Relaxed structures from a DFT study of these cases:
- bis(ethylcyclopentadienyl)ruthenium adsorbed on a full inhibitor layer of trimethoxy(propyl)silane (bound by Si(nPr)(OMe)3 + H* → SiC5H13O2* + CH4O; 2.0 per nm²) on amorphous WO3 with 4.1 OH per nm² (a model of tungsten's native oxide)
- the reaction O-[C5H13O2Si]* + Ru(EtCp)2 → O-Ru(EtCp)* + [C5H13O2Si]EtCp (Ru(EtCp)2 = bis(ethylcyclopentadienyl)ruthenium) at a full inhibitor layer of trimethoxy(propyl)silane (bound by Si(nPr)(OMe)3 + H* → SiC5H13O2* + CH4O; 2.0 per nm²) on amorphous WO3 with 4.1 OH per nm² (a model of tungsten's native oxide)
- the reaction O-H* + Ru(EtCp)2 → O-Ru(EtCp)* + EtCpH (Ru(EtCp)2 = bis(ethylcyclopentadienyl)ruthenium) at a full inhibitor layer of trimethoxy(propyl)silane (bound by Si(nPr)(OMe)3 + H* → SiC5H13O2* + CH4O; 2.0 per nm²) on amorphous WO3 with 4.1 OH per nm² (a model of tungsten's native oxide)
- bis(ethylcyclopentadienyl)ruthenium adsorbed on a full inhibitor layer of trimethoxy(propyl)silane (bound by Si(nPr)(OMe)3 + H* → SiC5H13O2* + CH4O; 2.0 per nm²), less one molecule per cell, on amorphous WO3 with 4.1 OH per nm² (a model of tungsten's native oxide)
- the reaction O-H* + Ru(EtCp)2 → O-Ru(EtCp)* + EtCpH (Ru(EtCp)2 = bis(ethylcyclopentadienyl)ruthenium) at a full inhibitor layer of trimethoxy(propyl)silane (bound by Si(nPr)(OMe)3 + H* → SiC5H13O2* + CH4O; 2.0 per nm²), less one molecule per cell, on amorphous WO3 with 4.1 OH per nm² (a model of tungsten's native oxide)
- the reaction O-[C5H13O2Si]* + Ru(EtCp)2 → O-Ru(EtCp)* + [C5H13O2Si]EtCp (Ru(EtCp)2 = bis(ethylcyclopentadienyl)ruthenium) at a full inhibitor layer of trimethoxy(propyl)silane (bound by Si(nPr)(OMe)3 + H* → SiC5H13O2* + CH4O; 2.0 per nm²), less one molecule per cell, on amorphous WO3 with 4.1 OH per nm² (a model of tungsten's native oxide)

They can include metastable forms and reference structures, such as a clean host or a free molecule. Learned potentials proposed many of the starting structures, and made any amorphous part.

A slab (C29H60O81RuSi3W24), relaxed in r2SCAN+rVV10 with the first 41 atoms held:
198
Lattice="13 0 0 -6.5 11.2583 0 0 0 32.5" pbc="T T F"
O 9.265 6.312 6
O 4.03 7.802 6.834
O 5.083 1.396 6.901
O 6.802 7.093 6.996
W 8.525 6.497 7.505
O 9.619 2.319 7.848
W 5.19 7.299 7.954
O -4.59 11.031 8.09
O 8.461 4.839 8.161
O -3.351 7.589 8.39
W 5.209 1.922 8.495
O -0.436 8.037 8.541
O 4.078 3.421 8.591
O 6.772 2.964 8.651
O 0 2.267 8.779
O 4.562 5.848 8.786
O 1.914 5.646 9.039
W 8.707 3.062 9.056
O 5.324 8.605 9.173
O 6.236 0.538 9.312
O -2.498 9.727 9.434
O 3.776 1.086 9.534
O 7.17 6.813 9.628
W -1.751 8.041 9.59
W 3.143 4.679 9.686
W -3.952 10.958 9.659
O -5.116 9.355 10.006
O -2.032 6.262 10.066
O 8.383 1.628 10.191
O 9.856 3.882 10.182
O 2.038 3.284 10.321
W 0.402 2.379 10.408
O 1.269 0.734 10.642
W 6.707 8.163 10.662
O -0.513 4.042 10.75
W 7.045 0.512 11.014
O 11.819 1.503 11.228
O 2.555 7.682 11.188
O 1.342 10.29 11.179
O 3.686 5.254 11.291
O -0.996 8.367 11.286
O 5.671 9.83 11.302
W -1.93 4.947 11.441
O 5.259 7.308 11.623
O 5.381 0.178 11.753
O -3.485 10.355 11.768
O 9.235 5.73 11.988
O 7.737 7.894 12.207
W 5.1 11.234 12.199
O -1.007 6.106 12.438
W 3.58 7.042 12.38
O 7.292 1.642 12.538
O 3.216 1.63 12.609
O 3.439 11.001 12.706
O 0.584 2.664 12.774
O 10.602 3.741 12.782
W 3.882 0.106 12.939
W -0.689 8.197 13.173
W 8.783 6.8 13.346
O -2.712 7.734 13.309
O 1.029 8.791 13.281
O 2.227 6.121 13.516
O 3.616 8.484 13.547
O 6.087 11.229 13.648
O -1.349 9.718 13.721
O 4.545 5.82 13.954
O 7.21 5.931 13.999
O 5.292 0.993 14.217
O 6.157 3.533 14.28
O 2.585 3.553 14.291
W 6.828 1.876 14.361
W 0.749 3.157 14.445
W 2.408 9.803 14.381
O 7.911 0.019 14.459
O 8.699 2.861 14.527
O 9.693 5.461 14.547
O -3.71 10.84 14.512
O -0.749 4.186 14.633
W 10.239 3.712 14.692
O 11.042 1.865 14.798
O -0.526 7.23 14.766
H -0.789 6.301 14.872
W 3.032 5.278 14.998
O -4.668 8.104 14.951
O 3.964 10.539 15.292
W 6.123 5.281 15.352
O 0.533 1.707 15.463
W 11.827 0.462 15.676
W -4.585 9.737 15.659
O 1.886 8.945 15.78
O 1.324 4.567 15.924
O 4.432 4.556 16.012
O 6.761 10.411 16.036
H 2.376 7.541 16.094
O 6.975 1.762 16.199
O 2.806 6.643 16.212
O 5.815 6.921 16.191
H 0.622 5.075 16.396
H -1.216 10.952 16.397
O 10.462 3.866 16.544
O 7.206 4.613 16.489
H -0.295 9.445 16.501
H 4.297 2.021 17.03
O -3.638 9.689 17.076
C -0.693 10.277 17.08
O -0.799 5.698 17.226
O 11.533 0.855 17.305
H 0.422 7.336 17.451
O 4.482 8.778 17.57
Si 5.576 7.583 17.682
Si 7.023 1.293 17.783
Si -2.09 4.822 17.812
H -3.39 6.837 17.756
H -1.408 9.903 17.81
O 0.384 10.927 17.757
H 8.587 5.448 17.937
H 9.421 1.404 18.005
H -0.057 2.842 18.044
C -0.351 6.816 18.015
O 7.023 8.285 18.027
H 2.786 9.838 17.983
C 4.414 1.963 18.117
H -1.173 7.509 18.203
C 9.504 5.902 18.323
C 3.407 9.072 18.447
H 3.983 1.025 18.482
O 5.78 2.064 18.5
C 8.586 1.705 18.647
H 3.878 2.804 18.562
H 5.704 5.353 18.634
H 4.062 5.942 18.593
H 2.787 8.186 18.624
H 6.458 10.173 18.708
H 8.669 2.791 18.754
C 5.088 6.235 18.856
C -0.279 3.267 19.025
O -1.55 3.916 19.048
H 0.055 6.477 18.973
C 7.054 9.312 19.025
H -4.911 9.619 19.156
H 0.51 3.974 19.299
H 3.776 9.447 19.408
H -2.767 9.51 19.6
H -0.303 2.456 19.752
C 9.337 6.205 19.819
H -0.102 9.914 19.762
H 10.847 0.672 19.911
H 8.692 7.085 19.912
H 1.947 11.214 19.909
C 8.715 1.012 20.013
H 6.671 8.944 19.981
H 7.759 4.757 20.164
H -2.707 6.485 20.271
C 5.175 6.547 20.355
C -2.151 9.336 20.471
C 10.12 1.116 20.596
H 9.375 4.171 20.57
C 8.724 5.046 20.593
H 6.218 6.744 20.622
H 4.618 7.461 20.588
C -0.738 9.538 20.551
H 7.987 1.434 20.713
H 10.408 2.158 20.743
H 5.704 2.043 20.815
H 3.048 1.632 20.87
H 1.847 7.718 20.885
H 5.192 4.478 20.996
H 3.589 5.211 20.986
C 4.644 5.399 21.204
H 10.19 0.601 21.558
H 8.559 5.313 21.64
C 3.733 1.451 21.684
C 5.144 1.677 21.661
C -2.599 8.845 21.736
C -0.304 9.175 21.868
H 1.657 9.991 21.93
C 1.813 7.836 21.971
H -3.615 8.583 21.992
Ru -1.733 10.817 22.015
H 4.732 5.607 22.273
H 2.838 7.814 22.345
H 1.284 6.973 22.382
C 1.11 9.142 22.351
C -1.46 8.737 22.592
C 5.662 1.311 22.94
C 3.387 0.947 22.975
H 6.698 1.366 23.245
H 2.393 0.678 23.299
H 1.124 9.267 23.438
H -1.459 8.382 23.612
C 4.581 0.854 23.762
H -2.951 9.87 25.02
C 4.686 0.443 25.197
H -0.835 11.238 25.355
H -3.896 11.238 25.607
C -2.918 10.757 25.655
H 4.673 1.344 25.823
H -2.758 10.441 26.687

A slab (C29H60O81RuSi3W24), relaxed in r2SCAN+rVV10 with the first 41 atoms held:
198
Lattice="13 0 0 -6.5 11.2583 0 0 0 32.5" pbc="T T F"
O 9.265 6.312 6
O 4.03 7.802 6.834
O 5.083 1.396 6.901
O 6.802 7.093 6.996
W 8.525 6.497 7.505
O 9.619 2.319 7.848
W 5.19 7.299 7.954
O -4.59 11.031 8.09
O 8.461 4.839 8.161
O -3.351 7.589 8.39
W 5.209 1.922 8.495
O -0.436 8.037 8.541
O 4.078 3.421 8.591
O 6.772 2.964 8.651
O 0 2.267 8.779
O 4.562 5.848 8.786
O 1.914 5.646 9.039
W 8.707 3.062 9.056
O 5.324 8.605 9.173
O 6.236 0.538 9.312
O -2.498 9.727 9.434
O 3.776 1.086 9.534
O 7.17 6.813 9.628
W -1.751 8.041 9.59
W 3.143 4.679 9.686
W -3.952 10.958 9.659
O -5.116 9.355 10.006
O -2.032 6.262 10.066
O 8.383 1.628 10.191
O 9.856 3.882 10.182
O 2.038 3.284 10.321
W 0.402 2.379 10.408
O 1.269 0.734 10.642
W 6.707 8.163 10.662
O -0.513 4.042 10.75
W 7.045 0.512 11.014
O 11.819 1.503 11.228
O 2.555 7.682 11.188
O 1.342 10.29 11.179
O 3.686 5.254 11.291
O -0.996 8.367 11.286
O 5.671 9.832 11.295
W -1.93 4.948 11.44
O 5.262 7.307 11.619
O 5.382 0.179 11.758
O -3.481 10.349 11.768
O 9.237 5.734 11.996
O 7.736 7.897 12.213
W 5.105 11.233 12.197
O -1.006 6.109 12.435
W 3.579 7.037 12.376
O 7.296 1.635 12.546
O 3.215 1.613 12.63
O 3.444 10.992 12.707
O 0.581 2.666 12.763
O 10.601 3.743 12.779
W 3.884 0.088 12.948
W -0.682 8.19 13.174
O -2.71 7.734 13.319
O 1.034 8.786 13.291
W 8.781 6.806 13.352
O 2.231 6.112 13.491
O 3.621 8.478 13.549
O 6.103 11.219 13.639
O -1.342 9.712 13.724
O 4.559 5.81 13.94
O 7.218 5.925 14.014
O 5.302 0.985 14.228
O 6.182 3.519 14.307
O 2.587 3.552 14.266
W 6.844 1.852 14.375
W 0.752 3.166 14.431
W 2.427 9.8 14.382
O 7.919 0.013 14.462
O 8.711 2.852 14.541
O -3.712 10.81 14.516
O -0.741 4.205 14.625
O 9.697 5.458 14.553
O 11.069 1.869 14.743
W 10.245 3.717 14.691
H -0.777 6.28 14.848
O -0.52 7.214 14.763
W 3.052 5.271 14.975
O -4.668 8.098 14.966
O 3.98 10.549 15.278
W 6.138 5.255 15.365
O 0.544 1.722 15.457
W 11.834 0.483 15.657
W -4.588 9.729 15.684
O 1.921 8.95 15.791
O 1.342 4.569 15.91
O 4.44 4.529 15.999
O 6.771 10.451 16.042
H 2.414 7.558 16.092
O 6.992 1.737 16.217
O 2.82 6.642 16.165
O 5.778 6.897 16.186
H -1.15 10.821 16.337
H 0.645 5.085 16.377
O 10.49 3.824 16.541
O 7.233 4.644 16.521
H -0.221 9.329 16.534
H 4.309 1.914 16.783
O -3.618 9.711 17.087
C -0.643 10.18 17.065
O 11.503 0.898 17.276
O -0.775 5.646 17.266
H 0.428 7.286 17.541
O 4.427 8.738 17.489
Si 5.588 7.618 17.646
O 0.408 10.868 17.746
Si 6.948 1.239 17.794
H -1.378 9.83 17.787
C 4.296 1.818 17.874
Si -1.951 4.634 17.864
O 7.05 8.351 17.887
H 3.839 0.863 18.149
H 9.312 1.617 18.144
C -0.316 6.723 18.103
H 3.62 5.246 18.182
H -3.501 6.49 18.232
H 2.604 9.34 18.215
H 3.696 2.637 18.277
O 5.606 1.92 18.422
H 0.757 3.803 18.449
H 8.738 4.943 18.414
H -1.142 7.388 18.362
H 0.096 2.15 18.482
C 3.656 9.36 18.507
H 6.682 10.256 18.649
H 3.969 10.401 18.609
C 9.642 5.5 18.687
C 8.423 1.738 18.774
O -1.267 3.635 18.94
H 5.979 5.585 18.888
H 8.355 2.809 18.995
C 0.06 3.131 18.96
H 0.137 6.336 19.022
C 5.249 6.397 19
C 7.115 9.298 18.956
C 3.836 5.809 19.092
H 3.093 6.612 19.129
H -4.841 9.446 19.219
H 3.771 8.859 19.475
H -2.731 9.425 19.52
H 6.578 8.938 19.841
H -0.102 9.942 19.803
H 2.08 11.128 19.848
H 0.368 3.034 20.004
H 5.505 6.874 19.956
C 8.605 0.939 20.075
H 10.767 1.085 20.135
C 9.752 5.615 20.214
H 4.399 4.075 20.258
C 3.683 4.898 20.302
H 2.681 4.464 20.359
H 8.077 6.975 20.425
C -2.155 9.29 20.425
H 3.062 1.592 20.521
H -2.466 6.333 20.479
H 10.068 4.655 20.63
C -0.757 9.556 20.57
H 7.757 1.114 20.746
H 7.661 5.279 20.662
C 9.91 1.278 20.785
C 8.432 6.031 20.848
H 0.852 0.721 20.916
H 5.671 2.067 20.875
H 9.947 2.337 21.053
H 3.863 5.44 21.235
C 3.607 1.433 21.438
H -5.144 10.371 21.429
C 4.999 1.691 21.631
H 10.029 0.692 21.7
C -2.643 8.811 21.68
C 0.87 0.03 21.762
H 8.527 6.153 21.93
H -3.655 8.507 21.898
C -0.39 9.237 21.913
Ru -1.886 10.826 21.946
H 6.335 11.066 22.024
H 0.6 9.338 22.333
C -1.553 8.773 22.61
C 3.061 0.931 22.663
C 1.626 0.616 22.948
C 5.326 1.35 22.978
H 1.125 1.534 23.28
H 6.3 1.432 23.435
C 4.133 0.883 23.612
H -4.919 11.18 23.793
H -1.496 7.166 23.993
C -1.624 8.256 24.013
H -2.633 8.436 24.398
H 4.041 0.557 24.638
H 0.424 8.616 24.642
C -0.592 8.866 24.952
H -0.68 9.954 24.96
H -0.725 8.498 25.97

A slab (C29H60O81RuSi3W24), relaxed in r2SCAN+rVV10 with the first 41 atoms held:
198
Lattice="13 0 0 -6.5 11.2583 0 0 0 32.5" pbc="T T F"
O 9.265 6.312 6
O 4.03 7.802 6.834
O 5.083 1.396 6.901
O 6.802 7.093 6.996
W 8.525 6.497 7.505
O 9.619 2.319 7.848
W 5.19 7.299 7.954
O -4.59 11.031 8.09
O 8.461 4.839 8.161
O -3.351 7.589 8.39
W 5.209 1.922 8.495
O -0.436 8.037 8.541
O 4.078 3.421 8.591
O 6.772 2.964 8.651
O 0 2.267 8.779
O 4.562 5.848 8.786
O 1.914 5.646 9.039
W 8.707 3.062 9.056
O 5.324 8.605 9.173
O 6.236 0.538 9.312
O -2.498 9.727 9.434
O 3.776 1.086 9.534
O 7.17 6.813 9.628
W -1.751 8.041 9.59
W 3.143 4.679 9.686
W -3.952 10.958 9.659
O -5.116 9.355 10.006
O -2.032 6.262 10.066
O 8.383 1.628 10.191
O 9.856 3.882 10.182
O 2.038 3.284 10.321
W 0.402 2.379 10.408
O 1.269 0.734 10.642
W 6.707 8.163 10.662
O -0.513 4.042 10.75
W 7.045 0.512 11.014
O 11.819 1.503 11.228
O 2.555 7.682 11.188
O 1.342 10.29 11.179
O 3.686 5.254 11.291
O -0.996 8.367 11.286
O 5.675 9.827 11.305
W -1.931 4.947 11.441
O 5.257 7.307 11.624
O 5.382 0.178 11.754
O -3.484 10.354 11.767
O 9.235 5.729 11.989
O 7.735 7.893 12.207
W 5.104 11.234 12.199
O -1.009 6.107 12.438
W 3.58 7.04 12.379
O 7.291 1.643 12.538
O 3.217 1.628 12.611
O 3.442 11.003 12.7
O 0.584 2.663 12.774
O 10.601 3.742 12.783
W 3.882 0.103 12.94
W -0.69 8.195 13.174
W 8.782 6.799 13.347
O -2.714 7.734 13.309
O 1.027 8.785 13.284
O 2.227 6.118 13.515
O 3.612 8.482 13.55
O -1.351 9.717 13.721
O 6.085 11.231 13.654
O 4.545 5.817 13.952
O 7.21 5.927 13.999
O 5.292 0.992 14.219
O 2.585 3.55 14.292
O 6.156 3.53 14.285
W 6.828 1.873 14.362
W 0.748 3.156 14.445
W 2.407 9.798 14.387
O 7.912 0.015 14.455
O 8.698 2.862 14.528
O 9.693 5.462 14.547
O -3.713 10.837 14.511
O -0.75 4.185 14.633
W 10.238 3.713 14.693
O 11.039 1.866 14.803
O -0.53 7.227 14.767
H -0.794 6.297 14.868
O -4.673 8.104 14.949
W 3.032 5.275 14.996
O 3.96 10.54 15.294
W 6.122 5.28 15.354
O 0.532 1.708 15.465
W 11.825 0.463 15.679
W -4.588 9.736 15.659
O 1.878 8.944 15.784
O 1.323 4.567 15.921
O 4.431 4.555 16.012
O 6.761 10.415 16.04
H 2.37 7.534 16.096
O 6.983 1.751 16.198
O 2.808 6.641 16.211
O 5.81 6.921 16.187
H 0.619 5.074 16.392
H -1.202 10.908 16.376
O 10.459 3.872 16.545
O 7.203 4.616 16.494
H -0.316 9.385 16.539
H 4.338 2.01 16.958
O -3.637 9.686 17.074
C -0.697 10.247 17.086
O -0.789 5.685 17.237
O 11.531 0.856 17.308
H 0.432 7.322 17.463
O 4.479 8.782 17.57
Si 5.573 7.587 17.677
O 0.394 10.897 17.741
Si 7.02 1.264 17.777
Si -2.091 4.821 17.818
H -3.343 6.867 17.787
H -1.422 9.916 17.826
H 8.598 5.497 17.898
H 9.414 1.356 18.023
C 4.41 1.948 18.049
H 0.041 3.042 18.022
C -0.304 6.771 18.048
O 7.023 8.288 18.011
H 2.769 9.821 17.982
C 9.514 5.919 18.323
H -1.117 7.449 18.315
H 3.947 1.018 18.394
C 3.402 9.067 18.448
O 5.763 2.019 18.487
H 3.874 2.799 18.473
H 5.699 5.361 18.648
H 4.058 5.95 18.586
H 2.795 8.173 18.632
C 8.577 1.674 18.654
H 8.671 2.76 18.747
H 6.427 10.148 18.749
C 5.081 6.244 18.857
C -0.325 3.213 19.039
H 0.161 6.391 18.963
C 7.061 9.3 19.024
O -1.57 3.908 19.056
H -4.91 9.639 19.119
H 3.769 9.451 19.405
H -0.467 2.243 19.514
H 0.422 3.786 19.596
H -2.787 9.425 19.59
C 9.309 6.185 19.821
H -0.146 9.951 19.792
H 8.667 7.066 19.919
H 1.907 11.2 19.933
H 10.813 0.613 19.962
C 8.686 0.996 20.029
H 6.729 8.903 19.988
H 7.717 4.735 20.089
H -2.745 6.448 20.304
C 5.152 6.569 20.355
H 9.319 4.136 20.533
C -2.183 9.307 20.478
C 10.085 1.088 20.625
H 3.017 1.621 20.624
C 8.669 5.013 20.553
H 6.195 6.745 20.637
H 4.613 7.498 20.572
C -0.782 9.573 20.581
H 7.955 1.435 20.717
H 5.649 2.074 20.84
H 10.392 2.128 20.753
H 5.109 4.507 21.018
H 3.525 5.277 20.973
H 1.872 7.943 20.958
H 0.804 0.868 21.142
C 4.58 5.443 21.207
C 3.609 1.464 21.512
H -5.143 10.494 21.517
H 10.135 0.594 21.599
C 5.011 1.713 21.632
H 8.473 5.26 21.599
C -2.636 8.834 21.749
C 0.882 0.124 21.938
C -0.36 9.271 21.916
C 1.827 8.054 22.044
H -3.642 8.527 21.993
H 1.55 10.195 22.021
Ru -1.866 10.853 21.98
H 6.367 11.127 22.248
H 4.655 5.662 22.274
H 1.349 7.159 22.449
H 2.85 8.093 22.423
C 1.045 9.314 22.425
C -1.512 8.807 22.631
C 3.121 0.969 22.764
C 5.402 1.378 22.964
C 1.701 0.648 23.111
H 6.398 1.456 23.372
H 1.224 1.551 23.513
H 1.032 9.43 23.512
C 4.24 0.918 23.658
H -1.522 8.492 23.664
H -4.803 11.173 23.923
H 4.201 0.591 24.687

A slab (C15H42O81Si3W24), relaxed in r2SCAN+rVV10 with the first 41 atoms held:
165
Lattice="13 0 0 -6.5 11.2583 0 0 0 30" pbc="T T F"
O 9.265 6.312 6
O 4.03 7.802 6.834
O 5.083 1.396 6.901
O 6.802 7.093 6.995
W 8.525 6.497 7.505
O 9.619 2.319 7.848
W 5.19 7.299 7.954
O -4.59 11.031 8.09
O 8.461 4.839 8.161
O -3.351 7.589 8.39
W 5.209 1.922 8.495
O -0.436 8.037 8.541
O 4.078 3.421 8.591
O 6.772 2.964 8.651
O 0 2.267 8.779
O 4.562 5.848 8.786
O 1.914 5.646 9.039
W 8.707 3.062 9.056
O 5.324 8.605 9.173
O 6.236 0.538 9.312
O -2.498 9.727 9.434
O 3.776 1.086 9.534
O 7.17 6.813 9.628
W -1.751 8.041 9.59
W 3.143 4.679 9.686
W -3.952 10.958 9.659
O -5.116 9.355 10.006
O -2.032 6.262 10.066
O 8.383 1.628 10.191
O 9.856 3.882 10.182
O 2.038 3.284 10.321
W 0.402 2.379 10.408
O 1.269 0.734 10.642
W 6.707 8.163 10.662
O -0.513 4.042 10.75
W 7.045 0.512 11.014
O 11.819 1.503 11.228
O 2.555 7.682 11.188
O 1.342 10.29 11.179
O 3.686 5.254 11.291
O -0.996 8.367 11.286
O 5.671 9.83 11.304
W -1.93 4.948 11.44
O 5.259 7.309 11.624
O 5.381 0.174 11.753
O -3.485 10.352 11.764
O 9.238 5.73 11.983
O 7.738 7.894 12.205
W 5.1 11.234 12.2
O -1.006 6.105 12.436
W 3.58 7.042 12.38
O 7.289 1.631 12.547
O 3.218 1.626 12.607
O 3.438 11 12.711
O 0.587 2.661 12.767
O 10.597 3.739 12.782
W 3.881 0.101 12.937
W -0.688 8.199 13.173
W 8.785 6.799 13.343
O -2.71 7.733 13.305
O 1.028 8.798 13.286
O 2.227 6.123 13.515
O 3.612 8.482 13.551
O 6.086 11.231 13.649
O -1.352 9.716 13.727
O 4.546 5.813 13.941
O 7.21 5.92 13.98
O 5.288 0.985 14.224
O 6.16 3.523 14.287
O 2.59 3.551 14.28
W 6.825 1.862 14.375
W 0.753 3.156 14.438
W 2.411 9.803 14.39
O 7.915 0.021 14.475
O 8.697 2.857 14.541
O 9.69 5.459 14.542
O -3.723 10.83 14.499
O -0.744 4.185 14.625
W 10.237 3.709 14.688
O 11.044 1.868 14.803
H -0.771 6.287 14.85
O -0.525 7.224 14.76
O -4.672 8.095 14.945
W 3.037 5.274 14.991
W 6.129 5.278 15.339
O 3.969 10.539 15.297
O 0.535 1.71 15.461
W 11.831 0.465 15.682
W -4.586 9.728 15.655
O 1.888 8.944 15.788
O 1.332 4.561 15.916
O 4.438 4.556 16.005
O 6.767 10.421 16.04
H 2.386 7.536 16.093
O 6.954 1.754 16.216
O 2.815 6.638 16.208
O 5.811 6.927 16.159
H 0.623 5.066 16.384
O 10.469 3.88 16.541
O 7.217 4.634 16.486
H -1.256 10.914 16.528
H -0.331 9.413 16.642
H 4.337 2.088 16.965
O -3.613 9.687 17.053
O -0.76 5.689 17.195
C -0.702 10.264 17.213
O 11.532 0.86 17.31
H 0.457 7.331 17.374
O 4.511 8.781 17.58
H -3.321 6.882 17.697
Si 5.607 7.587 17.655
Si 7.001 1.304 17.81
Si -2.065 4.842 17.794
O 0.403 10.935 17.816
H 8.627 5.526 17.942
H 0.004 2.983 17.989
C -0.262 6.785 17.98
O 7.067 8.287 17.96
H 2.788 9.796 18.005
H -1.387 9.917 17.986
H 9.395 1.413 18.053
C 4.389 2.016 18.056
C -3.437 5.969 18.296
H -1.074 7.463 18.252
H 3.89 1.099 18.381
O 5.734 2.043 18.519
H 3.87 2.878 18.477
C 3.448 9.068 18.475
H 5.793 5.36 18.576
H 4.139 5.908 18.563
C 8.557 1.76 18.667
H 8.649 2.849 18.712
H 2.866 8.168 18.701
H 6.595 10.191 18.664
C 5.159 6.221 18.825
H 0.225 6.416 18.887
C -0.298 3.238 19.008
O -1.537 3.947 19.042
C 7.124 9.289 18.984
H -4.828 9.524 19.158
H 3.832 9.489 19.41
H 0.485 3.844 19.472
H -0.419 2.312 19.568
C -3.572 6.322 19.785
H 8.787 7.204 19.867
H 6.68 8.926 19.915
H 8.35 0.096 20.036
H 10.772 0.708 20
C 8.659 1.146 20.073
H 7.858 4.887 20.191
H -2.603 6.606 20.21
C 5.255 6.487 20.331
H 9.476 4.308 20.589
C 8.828 5.185 20.602
H 6.287 6.741 20.592
H 4.644 7.353 20.609
C 10.066 1.231 20.65
H 7.948 1.646 20.74
H 10.4 2.268 20.722
H 5.415 4.397 20.88
H 3.772 5.029 20.938
C 4.817 5.273 21.143
H 10.118 0.784 21.646
H 8.675 5.477 21.643
H 4.918 5.445 22.217

A slab (C15H42O81Si3W24), relaxed in r2SCAN+rVV10 with the first 41 atoms held:
165
Lattice="13 0 0 -6.5 11.2583 0 0 0 30" pbc="T T F"
O 9.265 6.312 6
O 4.03 7.802 6.834
O 5.083 1.396 6.901
O 6.802 7.093 6.995
W 8.525 6.497 7.505
O 9.619 2.319 7.848
W 5.19 7.299 7.954
O -4.59 11.031 8.09
O 8.461 4.839 8.161
O -3.351 7.589 8.39
W 5.209 1.922 8.495
O -0.436 8.037 8.541
O 4.078 3.421 8.591
O 6.772 2.964 8.651
O 0 2.267 8.779
O 4.562 5.848 8.786
O 1.914 5.646 9.039
W 8.707 3.062 9.056
O 5.324 8.605 9.173
O 6.236 0.538 9.312
O -2.498 9.727 9.434
O 3.776 1.086 9.534
O 7.17 6.813 9.628
W -1.751 8.041 9.59
W 3.143 4.679 9.686
W -3.952 10.958 9.659
O -5.116 9.355 10.006
O -2.032 6.262 10.066
O 8.383 1.628 10.191
O 9.856 3.882 10.182
O 2.038 3.284 10.321
W 0.402 2.379 10.408
O 1.269 0.734 10.642
W 6.707 8.163 10.662
O -0.513 4.042 10.75
W 7.045 0.512 11.014
O 11.819 1.503 11.228
O 2.555 7.682 11.188
O 1.342 10.29 11.179
O 3.686 5.254 11.291
O -0.996 8.367 11.286
O 5.668 9.829 11.296
W -1.93 4.949 11.44
O 5.261 7.306 11.619
O 5.381 0.179 11.756
O -3.48 10.344 11.759
O 9.239 5.733 11.992
O 7.735 7.896 12.213
W 5.099 11.232 12.194
O -1.004 6.107 12.435
W 3.58 7.039 12.377
O 7.295 1.63 12.55
O 3.208 1.605 12.634
O 3.438 10.997 12.708
O 0.589 2.672 12.755
O 10.6 3.74 12.779
W 3.881 0.079 12.945
W -0.679 8.193 13.174
W 8.785 6.805 13.35
O -2.708 7.736 13.31
O 1.036 8.789 13.293
O 2.236 6.117 13.503
O 3.622 8.481 13.549
O 6.095 11.228 13.635
O -1.34 9.714 13.725
O 4.564 5.819 13.946
O 7.221 5.916 14.005
O 5.296 0.981 14.229
O 6.183 3.516 14.309
O 2.6 3.556 14.264
W 6.839 1.845 14.379
W 0.761 3.171 14.424
W 2.428 9.799 14.391
O 7.92 0.013 14.473
O 8.708 2.854 14.545
O 9.701 5.459 14.548
O -3.727 10.782 14.496
O -0.738 4.197 14.623
W 10.244 3.714 14.687
O 11.06 1.87 14.76
O -0.521 7.219 14.762
H -0.783 6.288 14.856
W 3.061 5.272 14.979
O -4.656 8.077 14.973
O 3.984 10.544 15.284
O 0.544 1.726 15.447
W 6.15 5.252 15.364
W 11.839 0.48 15.658
W -4.578 9.711 15.689
O 1.923 8.944 15.796
O 1.349 4.565 15.904
O 4.454 4.53 16
O 6.786 10.465 16.026
H 2.437 7.548 16.104
O 6.974 1.734 16.221
O 2.832 6.631 16.189
O 5.806 6.903 16.185
H 0.647 5.075 16.373
O 10.482 3.841 16.542
O 7.25 4.649 16.519
H -1.158 10.82 16.456
H -0.244 9.323 16.654
H 4.34 1.952 16.817
O -3.562 9.726 17.058
O -0.763 5.667 17.199
C -0.627 10.195 17.181
O 11.524 0.889 17.283
H 0.504 7.262 17.442
O 4.472 8.727 17.52
Si 5.668 7.643 17.638
Si 6.975 1.256 17.806
Si -1.944 4.682 17.833
O 7.122 8.426 17.81
O 0.465 10.885 17.79
C 4.322 1.847 17.907
H -1.337 9.882 17.947
H 0.194 2.555 17.953
C -0.304 6.777 17.987
H 9.349 1.603 18.118
H -3.548 6.508 18.082
H -1.112 7.495 18.131
H 3.839 0.901 18.168
H 3.872 5.193 18.212
H 2.669 9.414 18.214
H 3.74 2.673 18.317
O 5.632 1.909 18.462
C 3.705 9.342 18.548
H 8.796 4.984 18.584
H 6.758 10.336 18.558
C 8.463 1.806 18.73
C 9.692 5.608 18.665
H 4.081 10.351 18.731
H 8.418 2.894 18.844
C 0.069 3.175 18.843
H 0.814 3.977 18.828
O -1.247 3.708 18.926
H 6.24 5.671 18.89
C 7.187 9.383 18.879
H 0.066 6.437 18.96
C 5.451 6.424 19.019
C 4.092 5.724 19.141
H -4.768 9.523 19.144
H 3.296 6.468 19.255
H 3.746 8.771 19.482
H 0.232 2.556 19.726
H 6.641 9.029 19.758
H 8.578 0.047 19.977
H 5.689 6.923 19.967
C 8.616 1.134 20.101
C -3.045 5.963 20.136
H 10.775 1.265 20.173
H 4.819 3.965 20.173
H -2.263 6.726 20.2
C 4.065 4.745 20.308
H 8.279 7.322 20.321
H 3.091 4.257 20.401
H 7.762 1.394 20.735
H -2.654 5.087 20.659
C 9.914 1.525 20.794
C 8.701 6.461 20.842
H 7.936 5.681 20.862
H 9.96 2.604 20.96
H 4.273 5.254 21.253
H 10.019 1.027 21.761
H 8.911 6.754 21.873
